Relaxed structures: In0.5Al0.1875Ga0.3125As/In0.1875Al0.8125As0.75Sb0.25 on InP(001)

Each layer is strained to the substrate's lattice, and an alloy is one quasirandom cell.

A superlattice of the two layers (Al23As42Ga6In19Sb6), relaxed in r2SCAN:
96
Lattice="8.3226 0 0 0 8.3226 0 0 0 35.0614" pbc="T T T"
In 0.005 4.222 0.721
In 8.295 8.244 0.672
Ga 4.153 4.3 0.76
In 4.188 8.15 0.767
As 2.177 4.222 2.178
As 6.144 4.304 2.21
As 2.055 8.286 2.246
As 6.269 8.192 2.336
In 2.126 2.114 3.718
In 6.202 2.123 3.699
In 2.094 6.227 3.821
Al 6.225 6.208 3.756
As 8.32 2.187 5.232
As 8.198 6.134 5.195
As 4.17 2.076 5.346
As 4.283 6.246 5.267
Ga 4.196 4.184 6.649
Ga 8.283 4.175 6.652
Ga 4.203 8.298 6.667
In 8.284 8.309 6.664
As 2.081 4.264 7.951
As 6.236 4.162 8.064
As 2.19 8.222 8.061
As 6.132 0.009 8.174
Al 2.118 6.207 9.448
In 2.117 2.118 9.463
Ga 6.2 2.12 9.467
Al 6.211 6.216 9.459
As 0.001 6.247 10.726
As 8.21 2.077 10.842
As 4.168 6.13 10.852
As 4.271 2.188 10.966
In 8.27 4.197 12.347
Ga 4.214 4.193 12.375
In 4.197 8.292 12.363
In 8.278 8.288 12.365
As 2.174 4.151 13.724
As 2.079 0.024 13.864
As 6.148 4.266 13.902
As 6.234 8.225 13.991
In 2.111 6.198 15.321
In 2.1 2.143 15.382
In 6.223 2.106 15.418
Al 6.213 6.225 15.385
As 8.244 6.202 16.77
As 4.241 6.223 16.854
As 0.017 2.121 16.968
As 4.143 2.112 17.013
Al 0.069 8.255 18.137
Al 4.084 8.281 18.217
Al 4.179 4.218 18.311
Al 8.303 4.237 18.262
As 2.059 4.304 19.594
As 2.049 8.172 19.58
As 6.263 4.285 19.671
Sb 6.267 8.235 19.669
In 2.008 2.075 20.979
Al 2.065 6.233 21.119
In 6.352 2.182 21.212
Al 6.255 6.157 21.253
As 0.041 6.223 22.579
As 4.12 6.221 22.555
As 0.104 2.089 22.767
Sb 4.096 2.084 22.751
Al 0.106 4.204 24.032
Al 0.091 8.272 24.013
Al 4.054 4.312 24.108
Al 4.069 8.158 24.088
As 2.057 4.295 25.494
As 2.06 8.192 25.485
Sb 6.26 4.178 25.563
Sb 6.258 8.302 25.558
In 2.08 2.093 26.93
Al 2.06 6.234 26.966
Al 6.241 2.076 27.155
Al 6.259 6.244 27.157
As 0.06 6.235 28.411
As 4.102 6.229 28.389
As 4.189 2.094 28.522
As 8.293 2.088 28.533
Al 0.021 4.217 29.832
Al 4.14 4.207 29.838
Al 0.105 8.272 29.797
Al 4.048 8.282 29.776
As 2.074 4.256 31.202
As 6.249 4.301 31.155
As 2.085 8.205 31.243
Sb 6.229 8.204 31.225
In 2.037 2.085 32.678
In 6.316 2.199 32.691
Al 2.092 6.203 32.715
Al 6.225 6.117 32.801
As 0.016 6.206 34.072
As 4.141 6.121 34.16
As 0.008 2.091 34.296
Sb 4.18 2.159 34.388
